Relaxed structures from a DFT study of these cases:
- MoF6 adsorbed on a full inhibitor layer of butylphosphonic acid (bound by BuPO3H2 → PC4H10O3* + ½ H2; 5.6 per nm²) on bare TiN(100)
- the reaction [C4H9O3P]H* + MoF6 → [C4H9O3P]MoF5* + HF at a full inhibitor layer of butylphosphonic acid (bound by BuPO3H2 → PC4H10O3* + ½ H2; 5.6 per nm²) on bare TiN(100)
- the reaction MoF6 → MoF5* + F* at a full inhibitor layer of butylphosphonic acid (bound by BuPO3H2 → PC4H10O3* + ½ H2; 5.6 per nm²) on bare TiN(100)
- MoF6 adsorbed on a full inhibitor layer of butylphosphonic acid (bound by BuPO3H2 → PC4H10O3* + ½ H2; 5.6 per nm²), less one molecule per cell, on bare TiN(100)
- the reaction [C4H9O3P]H* + MoF6 → [C4H9O3P]MoF5* + HF at a full inhibitor layer of butylphosphonic acid (bound by BuPO3H2 → PC4H10O3* + ½ H2; 5.6 per nm²), less one molecule per cell, on bare TiN(100)
- the reaction MoF6 → MoF6* (between the inhibitors) at a full inhibitor layer of butylphosphonic acid (bound by BuPO3H2 → PC4H10O3* + ½ H2; 5.6 per nm²), less one molecule per cell, on bare TiN(100)

They can include metastable forms and reference structures, such as a clean host or a free molecule. Learned potentials proposed many of the starting structures, and made any amorphous part.

A slab (C36F6H90MoN80O27P9Ti80), relaxed in r2SCAN+rVV10 with the first 80 atoms held:
329
Lattice="13.3585 0 0 0 13.3585 0 0 0 30" pbc="T T F"
N 0 0 6
N 6.679 0 6
Ti 4.676 0.668 6
Ti 11.355 0.668 6
N 2.672 1.336 6
N 9.351 1.336 6
Ti 0.668 2.004 6
Ti 7.347 2.004 6
N 5.343 2.672 6
N 12.023 2.672 6
Ti 3.34 3.34 6
Ti 10.019 3.34 6
N 1.336 4.008 6
N 8.015 4.008 6
Ti 6.011 4.676 6
Ti 12.691 4.676 6
N 4.008 5.343 6
N 10.687 5.343 6
Ti 2.004 6.011 6
Ti 8.683 6.011 6
N 0 6.679 6
N 6.679 6.679 6
Ti 4.676 7.347 6
Ti 11.355 7.347 6
N 2.672 8.015 6
N 9.351 8.015 6
Ti 0.668 8.683 6
Ti 7.347 8.683 6
N 5.343 9.351 6
N 12.023 9.351 6
Ti 3.34 10.019 6
Ti 10.019 10.019 6
N 1.336 10.687 6
N 8.015 10.687 6
Ti 6.011 11.355 6
Ti 12.691 11.355 6
N 4.008 12.023 6
N 10.687 12.023 6
Ti 2.004 12.691 6
Ti 8.683 12.691 6
Ti 0 0 8.112
Ti 6.679 0 8.112
N 4.676 0.668 8.112
N 11.355 0.668 8.112
Ti 2.672 1.336 8.112
Ti 9.351 1.336 8.112
N 0.668 2.004 8.112
N 7.347 2.004 8.112
Ti 5.343 2.672 8.112
Ti 12.023 2.672 8.112
N 3.34 3.34 8.112
N 10.019 3.34 8.112
Ti 1.336 4.008 8.112
Ti 8.015 4.008 8.112
N 6.011 4.676 8.112
N 12.691 4.676 8.112
Ti 4.008 5.343 8.112
Ti 10.687 5.343 8.112
N 2.004 6.011 8.112
N 8.683 6.011 8.112
Ti 0 6.679 8.112
Ti 6.679 6.679 8.112
N 4.676 7.347 8.112
N 11.355 7.347 8.112
Ti 2.672 8.015 8.112
Ti 9.351 8.015 8.112
N 0.668 8.683 8.112
N 7.347 8.683 8.112
Ti 5.343 9.351 8.112
Ti 12.023 9.351 8.112
N 3.34 10.019 8.112
N 10.019 10.019 8.112
Ti 1.336 10.687 8.112
Ti 8.015 10.687 8.112
N 6.011 11.355 8.112
N 12.691 11.355 8.112
Ti 4.008 12.023 8.112
Ti 10.687 12.023 8.112
N 2.004 12.691 8.112
N 8.683 12.691 8.112
Ti 4.674 0.669 10.224
Ti 11.357 0.665 10.217
Ti 0.669 2.008 10.224
Ti 7.349 2.001 10.216
Ti 3.342 3.335 10.219
Ti 10.018 3.348 10.222
Ti 6.011 4.679 10.232
Ti 12.693 4.675 10.216
Ti 2.004 6.016 10.228
Ti 8.682 6.011 10.228
Ti 4.68 7.347 10.226
Ti 11.353 7.35 10.231
Ti 0.67 8.68 10.218
Ti 7.346 8.69 10.229
Ti 3.341 10.021 10.228
Ti 10.014 10.019 10.225
Ti 6.018 11.346 10.222
Ti 12.689 11.358 10.224
Ti 2.005 12.687 10.219
Ti 8.682 12.688 10.222
N 0.003 0.002 10.254
N 2.671 1.334 10.254
N 9.354 1.337 10.254
N 5.345 2.673 10.253
N 12.023 2.671 10.254
N 1.339 4.01 10.254
N 8.014 4.009 10.257
N 4.007 5.343 10.253
N 10.687 5.347 10.257
N -0.001 6.68 10.255
N 6.682 6.682 10.265
N 2.675 8.016 10.256
N 9.348 8.014 10.266
N 5.343 9.35 10.262
N 12.022 9.352 10.256
N 1.336 10.686 10.255
N 8.017 10.687 10.267
N 4.011 12.022 10.257
N 10.686 12.022 10.256
N 6.679 13.356 10.255
N 4.667 0.682 12.293
N 11.364 0.653 12.273
N 0.662 2.022 12.299
N 7.353 1.979 12.268
N 3.346 3.323 12.284
N 10.012 3.357 12.29
N 6 4.689 12.307
N 12.703 4.657 12.267
N 2 6.027 12.31
N 8.688 5.998 12.313
N 4.678 7.329 12.286
N 11.347 7.367 12.303
N 0.672 8.666 12.276
N 7.34 8.704 12.31
N 3.33 10.036 12.301
N 10.028 10.006 12.282
N 6.021 11.333 12.28
N 12.683 11.375 12.294
N 2.012 12.672 12.281
N 8.678 12.713 12.288
Ti 0.002 0.003 12.358
Ti 6.689 0 12.379
Ti 2.676 1.339 12.377
Ti 9.353 1.343 12.356
Ti 5.338 2.664 12.357
Ti 12.035 2.674 12.376
Ti 1.338 4.011 12.357
Ti 8.015 4.012 12.387
Ti 4.006 5.341 12.352
Ti 10.683 5.345 12.376
Ti 0.011 6.681 12.384
Ti 6.678 6.683 12.373
Ti 2.67 8.016 12.364
Ti 9.344 8.017 12.373
Ti 5.353 9.348 12.403
Ti 12.021 9.354 12.357
Ti 1.341 10.688 12.379
Ti 8.013 10.68 12.434
Ti 4.002 12.026 12.362
Ti 10.697 12.028 12.394
O 2.493 1.211 14.348
O 11.854 2.538 14.338
O 7.808 3.814 14.325
O 13.195 6.552 14.342
O 1.146 10.553 14.338
O 10.526 11.93 14.347
O 6.491 13.233 14.335
O 0.205 0.097 14.431
O 9.566 1.441 14.403
O 5.529 2.713 14.415
O 1.532 4.111 14.436
O 3.835 5.2 14.398
O 10.938 5.4 14.37
F 6.817 6.819 14.388
F 9.165 7.959 14.38
O 2.841 8.111 14.437
O 5.132 9.204 14.354
O 12.211 9.469 14.415
O 8.262 10.809 14.387
O 4.208 12.124 14.426
H 8.885 0.275 15.231
P 1.311 0.821 15.223
P 10.674 2.142 15.214
P 6.62 3.471 15.208
H 5.23 5.083 15.211
P 11.981 6.174 15.189
H 11.56 8.277 15.201
P 3.937 8.855 15.231
P 13.321 10.175 15.217
P 9.321 11.538 15.212
P 5.32 12.837 15.225
H 4.89 1.566 15.288
H 0.87 2.912 15.29
P 2.608 4.839 15.252
H 2.218 6.946 15.277
H 3.555 10.962 15.255
H 12.929 12.274 15.28
H 10.078 4.212 15.35
O 5.96 4.755 15.803
O 11.368 7.48 15.776
O 8.739 12.853 15.839
O 4.762 0.779 15.898
O 0.75 2.123 15.891
O 10.113 3.412 15.925
F 8.806 5.657 15.882
O 2.06 6.156 15.883
O 3.376 10.175 15.853
O 12.786 11.485 15.884
Mo 8.033 7.321 15.976
F 7.262 8.995 15.995
H 11.317 0.132 16.287
H 7.369 1.549 16.329
H 0.601 8.163 16.27
H 6.031 10.845 16.264
H 1.972 12.182 16.288
H 3.246 2.851 16.356
H 12.581 4.216 16.366
H 4.7 6.918 16.351
H 10.039 9.608 16.397
C 11.197 1.166 16.617
C 7.185 2.579 16.647
C 0.469 9.19 16.62
C 5.858 11.864 16.618
C 1.841 13.212 16.629
C 3.104 3.884 16.683
C 12.449 5.263 16.651
C 4.461 7.936 16.661
C 9.869 10.652 16.662
H 12.195 1.55 16.841
H 2.836 0.241 16.859
H 8.16 3.018 16.871
H 0.075 5.651 16.921
H 5.415 8.397 16.918
H 1.462 9.574 16.868
H 10.85 11.092 16.858
H 6.841 12.277 16.855
H 4.091 4.268 16.952
F 6.936 6.75 17.402
F 9.202 7.811 17.374
H 10.481 5.093 17.554
H 11.936 8.851 17.625
H 3.977 11.515 17.642
H 9.333 0.842 17.67
H 5.285 2.277 17.652
H 1.191 3.598 17.674
H 2.589 7.536 17.689
H 13.317 12.906 17.66
C 11.488 5.4 17.836
H 8.069 10.214 17.776
C 10.323 1.252 17.87
C 6.293 2.623 17.888
C 2.194 3.955 17.912
C 3.578 7.941 17.908
C 12.929 9.239 17.858
C 9.003 10.758 17.92
C 4.971 11.903 17.866
C 0.963 13.265 17.881
H 11.413 6.452 18.124
H 8.741 11.807 18.099
H 0.866 0.944 18.217
H 10.186 2.3 18.151
H 6.209 3.659 18.234
H 2.097 4.997 18.234
H 3.435 8.973 18.246
H 12.801 10.279 18.177
H 4.846 12.942 18.191
H 7.012 0.732 18.608
H 5.773 10.067 18.648
H 1.718 11.398 18.625
H 2.935 2.096 18.69
H 12.128 3.534 18.692
H 4.409 6.105 18.651
H 0.359 7.405 18.651
H 11.167 12.824 18.702
H 10.088 9.204 18.911
C 10.96 0.492 19.026
C 6.869 1.749 18.996
C 11.958 4.567 19.022
C 4.22 7.119 19.023
C 0.176 8.429 19
C 5.584 11.089 18.999
C 1.561 12.418 18.999
C 2.767 3.119 19.05
C 9.723 10.204 19.146
H 6.566 11.504 19.247
H 2.555 12.802 19.249
H 11.935 0.937 19.255
H 7.867 2.114 19.258
H 3.755 3.508 19.321
H 5.209 7.53 19.254
H 1.159 8.841 19.25
H 12.931 4.936 19.367
H 10.606 10.819 19.359
H 9.993 4.182 19.848
H 5.006 1.3 20.013
H 0.885 2.678 20.037
H 11.691 7.941 20.034
H 3.741 10.604 20.041
H 13.071 11.952 20.038
H 9.127 0.009 20.076
H 2.384 6.624 20.073
C 5.997 1.701 20.242
C 10.959 4.581 20.17
C 12.661 8.395 20.245
H 7.981 9.472 20.197
C 4.718 11.049 20.25
C 10.098 0.469 20.278
C 1.869 3.09 20.278
C 3.364 7.062 20.28
C 0.698 12.375 20.251
C 8.835 10.13 20.379
H 10.786 5.599 20.527
H 9.913 1.481 20.647
H 12.476 9.403 20.624
H 4.543 12.055 20.641
H 0.544 0.019 20.659
H 5.858 2.699 20.665
H 1.714 4.096 20.676
H 3.194 8.062 20.688
H 8.446 11.113 20.659
H 6.442 1.07 21.014
H 11.307 3.983 21.015
H 13.136 7.819 21.043
H 5.191 10.462 21.039
H 1.162 11.766 21.03
H 2.303 2.48 21.073
H 3.84 6.463 21.058
H 10.576 13.26 21.079
H 9.384 9.735 21.236

A slab (C36F6H90MoN80O27P9Ti80, net moment 1.9 μB), relaxed in r2SCAN+rVV10 with the first 80 atoms held:
329
Lattice="13.3585 0 0 0 13.3585 0 0 0 30" pbc="T T F"
N 0 0 6
N 6.679 0 6
Ti 4.676 0.668 6
Ti 11.355 0.668 6
N 2.672 1.336 6
N 9.351 1.336 6
Ti 0.668 2.004 6
Ti 7.347 2.004 6
N 5.343 2.672 6
N 12.023 2.672 6
Ti 3.34 3.34 6
Ti 10.019 3.34 6
N 1.336 4.008 6
N 8.015 4.008 6
Ti 6.011 4.676 6
Ti 12.691 4.676 6
N 4.008 5.343 6
N 10.687 5.343 6
Ti 2.004 6.011 6
Ti 8.683 6.011 6
N 0 6.679 6
N 6.679 6.679 6
Ti 4.676 7.347 6
Ti 11.355 7.347 6
N 2.672 8.015 6
N 9.351 8.015 6
Ti 0.668 8.683 6
Ti 7.347 8.683 6
N 5.343 9.351 6
N 12.023 9.351 6
Ti 3.34 10.019 6
Ti 10.019 10.019 6
N 1.336 10.687 6
N 8.015 10.687 6
Ti 6.011 11.355 6
Ti 12.691 11.355 6
N 4.008 12.023 6
N 10.687 12.023 6
Ti 2.004 12.691 6
Ti 8.683 12.691 6
Ti 0 0 8.112
Ti 6.679 0 8.112
N 4.676 0.668 8.112
N 11.355 0.668 8.112
Ti 2.672 1.336 8.112
Ti 9.351 1.336 8.112
N 0.668 2.004 8.112
N 7.347 2.004 8.112
Ti 5.343 2.672 8.112
Ti 12.023 2.672 8.112
N 3.34 3.34 8.112
N 10.019 3.34 8.112
Ti 1.336 4.008 8.112
Ti 8.015 4.008 8.112
N 6.011 4.676 8.112
N 12.691 4.676 8.112
Ti 4.008 5.343 8.112
Ti 10.687 5.343 8.112
N 2.004 6.011 8.112
N 8.683 6.011 8.112
Ti 0 6.679 8.112
Ti 6.679 6.679 8.112
N 4.676 7.347 8.112
N 11.355 7.347 8.112
Ti 2.672 8.015 8.112
Ti 9.351 8.015 8.112
N 0.668 8.683 8.112
N 7.347 8.683 8.112
Ti 5.343 9.351 8.112
Ti 12.023 9.351 8.112
N 3.34 10.019 8.112
N 10.019 10.019 8.112
Ti 1.336 10.687 8.112
Ti 8.015 10.687 8.112
N 6.011 11.355 8.112
N 12.691 11.355 8.112
Ti 4.008 12.023 8.112
Ti 10.687 12.023 8.112
N 2.004 12.691 8.112
N 8.683 12.691 8.112
Ti 4.673 0.668 10.223
Ti 11.357 0.666 10.218
Ti 0.667 2.008 10.225
Ti 7.348 2 10.216
Ti 3.341 3.335 10.219
Ti 10.017 3.348 10.221
Ti 6.011 4.679 10.231
Ti 12.691 4.675 10.217
Ti 2.004 6.016 10.227
Ti 8.682 6.012 10.223
Ti 4.681 7.346 10.225
Ti 11.352 7.35 10.228
Ti 0.67 8.681 10.218
Ti 7.347 8.689 10.224
Ti 3.341 10.021 10.226
Ti 10.015 10.018 10.224
Ti 6.018 11.346 10.22
Ti 12.688 11.36 10.223
Ti 2.004 12.687 10.219
Ti 8.683 12.689 10.222
N 0.002 0.002 10.254
N 2.67 1.334 10.254
N 9.353 1.337 10.255
N 5.345 2.672 10.253
N 12.022 2.672 10.256
N 1.338 4.01 10.254
N 8.013 4.008 10.257
N 4.007 5.343 10.253
N 10.687 5.347 10.258
N -0.001 6.68 10.255
N 6.682 6.681 10.269
N 2.675 8.016 10.256
N 9.349 8.015 10.268
N 5.343 9.349 10.261
N 12.022 9.353 10.256
N 1.335 10.686 10.255
N 8.018 10.687 10.267
N 4.011 12.022 10.257
N 10.686 12.023 10.257
N 6.678 13.355 10.255
N 4.666 0.681 12.293
N 11.363 0.655 12.278
N 0.66 2.023 12.302
N 7.351 1.977 12.266
N 3.345 3.322 12.283
N 10.009 3.359 12.286
N 6.001 4.69 12.309
N 12.704 4.658 12.264
N 2 6.027 12.309
N 8.687 5.999 12.309
N 4.68 7.328 12.283
N 11.347 7.37 12.294
N 0.674 8.666 12.275
N 7.342 8.701 12.304
N 3.33 10.035 12.299
N 10.028 10.005 12.279
N 6.022 11.332 12.278
N 12.684 11.375 12.294
N 2.011 12.672 12.281
N 8.678 12.714 12.287
Ti 0.001 0.005 12.36
Ti 6.688 0 12.381
Ti 2.675 1.337 12.378
Ti 9.352 1.343 12.36
Ti 5.336 2.661 12.36
Ti 12.032 2.675 12.386
Ti 1.338 4.009 12.359
Ti 8.011 4.009 12.388
Ti 4.007 5.341 12.353
Ti 10.681 5.344 12.394
Ti 0.015 6.681 12.391
Ti 6.681 6.683 12.388
Ti 2.67 8.017 12.367
Ti 9.345 8.018 12.393
Ti 5.353 9.348 12.406
Ti 12.021 9.355 12.359
Ti 1.342 10.688 12.38
Ti 8.013 10.68 12.437
Ti 4.003 12.025 12.364
Ti 10.697 12.029 12.398
O 2.492 1.209 14.346
O 11.829 2.566 14.345
O 7.807 3.785 14.323
O 10.948 5.41 14.338
O 13.197 6.556 14.338
O 5.133 9.205 14.343
O 1.148 10.55 14.337
O 10.523 11.923 14.346
O 6.49 13.229 14.332
O 0.204 0.097 14.428
O 9.555 1.455 14.402
O 5.522 2.709 14.411
O 1.531 4.11 14.432
O 3.832 5.2 14.392
F 6.814 6.81 14.381
F 9.194 7.974 14.36
O 2.849 8.106 14.431
O 12.212 9.469 14.408
O 8.257 10.814 14.376
O 4.211 12.116 14.421
H 8.88 0.27 15.23
P 1.31 0.82 15.222
P 10.654 2.157 15.226
P 6.614 3.462 15.211
P 2.608 4.838 15.25
H 5.24 5.088 15.203
P 11.976 6.167 15.181
H 11.54 8.265 15.2
P 3.949 8.842 15.23
P 13.322 10.169 15.216
P 9.317 11.53 15.212
P 5.321 12.828 15.225
H 4.881 1.555 15.284
H 0.868 2.913 15.287
H 2.219 6.945 15.275
H 3.556 10.946 15.258
H 12.924 12.267 15.28
H 9.727 4.16 15.507
O 5.961 4.75 15.798
O 11.37 7.471 15.78
O 8.74 12.848 15.837
O 4.758 0.769 15.895
O 0.747 2.123 15.887
F 8.815 5.573 15.887
O 2.06 6.155 15.88
O 3.384 10.16 15.857
O 12.786 11.479 15.883
O 10.082 3.384 15.993
Mo 8.046 7.305 16.014
F 7.242 9.012 16.036
H 11.328 0.139 16.265
H 7.346 1.535 16.334
H 12.552 4.198 16.347
H 4.702 6.894 16.336
H 0.598 8.155 16.265
H 6.051 10.838 16.266
H 1.972 12.181 16.284
H 3.247 2.85 16.353
H 10.01 9.589 16.389
C 11.201 1.167 16.612
C 12.443 5.246 16.636
C 0.47 9.182 16.615
C 5.863 11.857 16.616
C 1.841 13.21 16.627
C 7.164 2.566 16.652
C 3.104 3.883 16.679
C 4.479 7.915 16.65
C 9.86 10.635 16.657
H 12.197 1.554 16.838
H 10.847 11.062 16.849
H 2.836 0.239 16.855
H 8.138 2.998 16.889
H 4.09 4.269 16.948
H 0.078 5.617 16.896
H 5.445 8.36 16.891
H 1.464 9.563 16.862
H 6.841 12.28 16.855
F 9.225 7.774 17.405
F 6.952 6.713 17.456
H 10.479 5.125 17.556
H 11.938 8.843 17.624
H 3.981 11.503 17.638
H 9.34 0.822 17.665
H 5.263 2.263 17.657
H 1.19 3.597 17.67
H 2.607 7.54 17.688
H 13.318 12.901 17.659
C 11.497 5.4 17.831
H 8.066 10.203 17.773
C 10.331 1.228 17.87
C 6.27 2.612 17.891
C 2.193 3.954 17.908
C 3.602 7.93 17.901
C 12.931 9.232 17.855
C 8.999 10.748 17.919
C 4.974 11.892 17.862
C 0.964 13.26 17.879
H 11.451 6.452 18.126
H 8.741 11.797 18.098
H 0.867 0.939 18.218
H 10.194 2.27 18.169
H 6.186 3.649 18.233
H 2.097 4.996 18.23
H 3.475 8.964 18.242
H 12.804 10.271 18.174
H 4.846 12.93 18.189
H 6.998 0.725 18.616
H 4.414 6.083 18.639
H 0.365 7.398 18.646
H 5.777 10.056 18.641
H 1.722 11.392 18.618
H 2.934 2.095 18.687
H 12.112 3.516 18.667
H 11.173 12.787 18.679
H 10.093 9.195 18.9
C 10.968 0.452 19.014
C 6.852 1.743 19.001
C 2.766 3.118 19.047
C 11.958 4.549 19.007
C 4.238 7.099 19.013
C 0.182 8.423 18.995
C 5.588 11.076 18.994
C 1.565 12.412 18.994
C 9.723 10.191 19.142
H 5.232 7.494 19.24
H 1.166 8.835 19.243
H 6.568 11.492 19.243
H 2.561 12.795 19.241
H 11.942 0.893 19.25
H 7.849 2.112 19.26
H 3.753 3.507 19.317
H 12.939 4.901 19.351
H 10.6 10.811 19.363
H 9.993 4.183 19.84
H 4.991 1.291 20.022
H 0.884 2.677 20.034
H 11.699 7.934 20.033
H 3.744 10.592 20.036
H 13.08 11.942 20.039
H 2.396 6.626 20.065
H 9.132 13.322 20.056
C 5.982 1.696 20.248
C 10.965 4.567 20.16
C 12.67 8.388 20.242
H 7.984 9.434 20.181
C 4.721 11.036 20.244
C 0.707 12.366 20.25
C 10.103 0.418 20.265
C 1.868 3.089 20.275
C 3.383 7.051 20.271
C 8.83 10.1 20.371
H 10.806 5.585 20.524
H 9.922 1.428 20.643
H 12.485 9.397 20.621
H 4.548 12.041 20.638
H 0.553 0.009 20.66
H 5.841 2.695 20.669
H 1.714 4.096 20.672
H 3.226 8.053 20.681
H 8.432 11.077 20.658
H 6.431 1.068 21.021
H 11.31 3.96 20.999
H 3.852 6.445 21.048
H 13.146 7.813 21.039
H 5.194 10.446 21.032
H 1.175 11.756 21.025
H 2.303 2.48 21.07
H 10.577 13.2 21.062
H 9.381 9.703 21.227
